Relaxed structures from a DFT study of CH4 adsorbed on Mo(321)

They can include metastable forms and reference structures, such as a clean host or a free molecule. Learned potentials proposed many of the starting structures, and made any amorphous part.

A slab (CH4Mo66), relaxed in rev-vdW-DF2 with the first 30 atoms held:
71
Lattice="9.9571 0 0 -1.9914 11.1768 0 0 0 25" pbc="T T F"
Mo 0 0 6
Mo 7.966 1.863 6
Mo 5.974 3.726 6
Mo 3.983 5.588 6
Mo 1.991 7.451 6
Mo 0 9.314 6
Mo 2.987 0.532 6.841
Mo 0.996 2.395 6.841
Mo 8.961 4.258 6.841
Mo 6.97 6.121 6.841
Mo 4.978 7.983 6.841
Mo 2.987 9.846 6.841
Mo 5.974 1.065 7.683
Mo 3.983 2.927 7.683
Mo 1.991 4.79 7.683
Mo 0 6.653 7.683
Mo 7.966 8.516 7.683
Mo 5.974 10.379 7.683
Mo 8.961 1.597 8.525
Mo 6.97 3.46 8.525
Mo 4.978 5.322 8.525
Mo 2.987 7.185 8.525
Mo 0.996 9.048 8.525
Mo -0.996 10.911 8.525
Mo 3.983 0.266 9.366
Mo 1.991 2.129 9.366
Mo 0 3.992 9.366
Mo 7.966 5.854 9.366
Mo 5.974 7.717 9.366
Mo 3.983 9.58 9.366
Mo 6.992 0.79 10.215
Mo 5.001 2.654 10.217
Mo 3.01 4.515 10.216
Mo 1.017 6.378 10.217
Mo -0.976 8.237 10.219
Mo 6.993 10.102 10.218
Mo 0.039 1.303 11.068
Mo 8.006 3.167 11.069
Mo 6.017 5.032 11.071
Mo 4.024 6.892 11.07
Mo 2.03 8.752 11.07
Mo 0.038 10.613 11.072
Mo 3.023 1.841 11.904
Mo 1.037 3.701 11.902
Mo -0.959 5.569 11.91
Mo 7.009 7.427 11.901
Mo 5.011 9.296 11.901
Mo 3.025 11.156 11.907
Mo 7.994 0.519 12.772
Mo 6.002 2.38 12.771
Mo 4.017 4.244 12.774
Mo 2.022 6.1 12.774
Mo 0.018 7.959 12.788
Mo 7.987 9.827 12.767
Mo 0.965 1.082 13.482
Mo 8.934 2.942 13.481
Mo 6.952 4.826 13.491
Mo 4.958 6.675 13.477
Mo 2.949 8.536 13.481
Mo 0.964 10.398 13.482
Mo 3.962 1.571 14.219
Mo 1.974 3.43 14.224
Mo 0 5.275 14.225
Mo 5.923 9.046 14.196
Mo 3.958 10.889 14.226
Mo 8 7.129 14.271
H -1.219 8.309 16.131
H 7.459 7.011 16.546
C 8.174 7.773 16.926
H 7.594 8.521 17.48
H -1.061 7.269 17.578

A slab (CH4Mo66), relaxed in rev-vdW-DF2 with the first 30 atoms held:
71
Lattice="9.9571 0 0 -1.9914 11.1768 0 0 0 25" pbc="T T F"
Mo 0 0 6
Mo 7.966 1.863 6
Mo 5.974 3.726 6
Mo 3.983 5.588 6
Mo 1.991 7.451 6
Mo 0 9.314 6
Mo 2.987 0.532 6.841
Mo 0.996 2.395 6.841
Mo 8.961 4.258 6.841
Mo 6.97 6.121 6.841
Mo 4.978 7.983 6.841
Mo 2.987 9.846 6.841
Mo 5.974 1.065 7.683
Mo 3.983 2.927 7.683
Mo 1.991 4.79 7.683
Mo 0 6.653 7.683
Mo 7.966 8.516 7.683
Mo 5.974 10.379 7.683
Mo 8.961 1.597 8.525
Mo 6.97 3.46 8.525
Mo 4.978 5.322 8.525
Mo 2.987 7.185 8.525
Mo 0.996 9.048 8.525
Mo -0.996 10.911 8.525
Mo 3.983 0.266 9.366
Mo 1.991 2.129 9.366
Mo 0 3.992 9.366
Mo 7.966 5.854 9.366
Mo 5.974 7.717 9.366
Mo 3.983 9.58 9.366
Mo 6.992 0.79 10.215
Mo 5.001 2.654 10.217
Mo 3.01 4.515 10.216
Mo 1.017 6.378 10.217
Mo -0.976 8.237 10.218
Mo 6.993 10.102 10.218
Mo 0.039 1.303 11.068
Mo 8.006 3.167 11.069
Mo 6.017 5.032 11.071
Mo 4.024 6.892 11.07
Mo 2.03 8.752 11.07
Mo 0.038 10.613 11.072
Mo 3.023 1.841 11.904
Mo 1.037 3.701 11.902
Mo -0.959 5.569 11.91
Mo 7.009 7.427 11.901
Mo 5.011 9.296 11.901
Mo 3.025 11.156 11.907
Mo 7.994 0.519 12.772
Mo 6.002 2.38 12.771
Mo 4.017 4.244 12.774
Mo 2.022 6.1 12.774
Mo 0.019 7.959 12.788
Mo 7.987 9.827 12.767
Mo 0.966 1.082 13.482
Mo 8.934 2.942 13.481
Mo 6.952 4.826 13.491
Mo 4.958 6.675 13.477
Mo 2.949 8.536 13.481
Mo 0.964 10.398 13.482
Mo 3.963 1.571 14.219
Mo 1.974 3.43 14.224
Mo 0.001 5.275 14.225
Mo 5.924 9.046 14.196
Mo 3.958 10.889 14.226
Mo 8.001 7.129 14.271
H -1.22 8.309 16.131
H 7.458 7.011 16.545
C 8.171 7.773 16.925
H 7.591 8.522 17.478
H -1.063 7.271 17.579

A slab (CH4Mo66), relaxed in rev-vdW-DF2 with the first 30 atoms held:
71
Lattice="9.9571 0 0 -1.9914 11.1768 0 0 0 25" pbc="T T F"
Mo 0 0 6
Mo 7.966 1.863 6
Mo 5.974 3.726 6
Mo 3.983 5.588 6
Mo 1.991 7.451 6
Mo 0 9.314 6
Mo 2.987 0.532 6.841
Mo 0.996 2.395 6.841
Mo 8.961 4.258 6.841
Mo 6.97 6.121 6.841
Mo 4.978 7.983 6.841
Mo 2.987 9.846 6.841
Mo 5.974 1.065 7.683
Mo 3.983 2.927 7.683
Mo 1.991 4.79 7.683
Mo 0 6.653 7.683
Mo 7.966 8.516 7.683
Mo 5.974 10.379 7.683
Mo 8.961 1.597 8.525
Mo 6.97 3.46 8.525
Mo 4.978 5.322 8.525
Mo 2.987 7.185 8.525
Mo 0.996 9.048 8.525
Mo -0.996 10.911 8.525
Mo 3.983 0.266 9.366
Mo 1.991 2.129 9.366
Mo 0 3.992 9.366
Mo 7.966 5.854 9.366
Mo 5.974 7.717 9.366
Mo 3.983 9.58 9.366
Mo 6.993 0.788 10.218
Mo 5.001 2.653 10.215
Mo 3.009 4.517 10.217
Mo 1.019 6.377 10.216
Mo -0.975 8.24 10.217
Mo 6.99 10.1 10.219
Mo 0.038 1.299 11.072
Mo 8.005 3.166 11.068
Mo 6.014 5.03 11.069
Mo 4.026 6.894 11.071
Mo 2.032 8.755 11.07
Mo 0.038 10.615 11.07
Mo 3.025 1.842 11.907
Mo 1.032 3.704 11.904
Mo -0.955 5.564 11.902
Mo 7.006 7.431 11.91
Mo 5.017 9.29 11.901
Mo 3.019 11.158 11.901
Mo 7.987 0.513 12.767
Mo 6.002 2.382 12.772
Mo 4.011 4.242 12.771
Mo 2.025 6.107 12.774
Mo 0.03 7.963 12.774
Mo 7.984 9.822 12.788
Mo 0.964 1.084 13.482
Mo 8.931 2.945 13.482
Mo 6.943 4.805 13.481
Mo 4.96 6.689 13.491
Mo 2.966 8.538 13.477
Mo 0.957 10.399 13.481
Mo 3.958 1.575 14.226
Mo 1.971 3.434 14.219
Mo -0.018 5.293 14.224
Mo 7.966 7.138 14.225
Mo 3.932 10.909 14.196
Mo 6.009 8.991 14.271
H 6.747 10.172 16.129
H 5.469 8.874 16.546
C 6.184 9.637 16.924
H 5.606 10.386 17.479
H 6.908 9.134 17.576

A slab (CH4Mo66), relaxed in rev-vdW-DF2 with the first 30 atoms held:
71
Lattice="9.9571 0 0 -1.9914 11.1768 0 0 0 25" pbc="T T F"
Mo 0 0 6
Mo 7.966 1.863 6
Mo 5.974 3.726 6
Mo 3.983 5.588 6
Mo 1.991 7.451 6
Mo 0 9.314 6
Mo 2.987 0.532 6.841
Mo 0.996 2.395 6.841
Mo 8.961 4.258 6.841
Mo 6.97 6.121 6.841
Mo 4.978 7.983 6.841
Mo 2.987 9.846 6.841
Mo 5.974 1.065 7.683
Mo 3.983 2.927 7.683
Mo 1.991 4.79 7.683
Mo 0 6.653 7.683
Mo 7.966 8.516 7.683
Mo 5.974 10.379 7.683
Mo 8.961 1.597 8.525
Mo 6.97 3.46 8.525
Mo 4.978 5.322 8.525
Mo 2.987 7.185 8.525
Mo 0.996 9.048 8.525
Mo -0.996 10.911 8.525
Mo 3.983 0.266 9.366
Mo 1.991 2.129 9.366
Mo 0 3.992 9.366
Mo 7.966 5.854 9.366
Mo 5.974 7.717 9.366
Mo 3.983 9.58 9.366
Mo 6.99 0.786 10.218
Mo 5.001 2.651 10.218
Mo 3.009 4.516 10.215
Mo 1.018 6.38 10.217
Mo -0.972 8.24 10.216
Mo 6.991 10.103 10.217
Mo 0.038 1.301 11.069
Mo 8.004 3.162 11.071
Mo 6.013 5.029 11.068
Mo 4.023 6.893 11.069
Mo 2.034 8.757 11.071
Mo 0.041 10.618 11.07
Mo 3.019 1.845 11.901
Mo 1.033 3.705 11.907
Mo -0.96 5.567 11.904
Mo 7.011 7.427 11.902
Mo 5.015 9.294 11.91
Mo 3.026 11.153 11.901
Mo 7.984 0.508 12.788
Mo 5.996 2.376 12.767
Mo 4.011 4.245 12.772
Mo 2.019 6.105 12.771
Mo 0.034 7.97 12.774
Mo 7.996 9.825 12.774
Mo 0.957 1.085 13.481
Mo 8.929 2.947 13.482
Mo 6.94 4.807 13.482
Mo 4.952 6.668 13.481
Mo 2.969 8.552 13.491
Mo 0.975 10.401 13.477
Mo 3.932 1.595 14.196
Mo 1.966 3.438 14.226
Mo -0.02 5.297 14.219
Mo 7.948 7.155 14.224
Mo 5.975 9.001 14.225
Mo 4.018 10.855 14.271
H 6.749 0.864 16.125
H 3.48 10.744 16.548
C 6.187 0.331 16.923
H 5.609 1.081 17.477
H 4.92 11.006 17.575
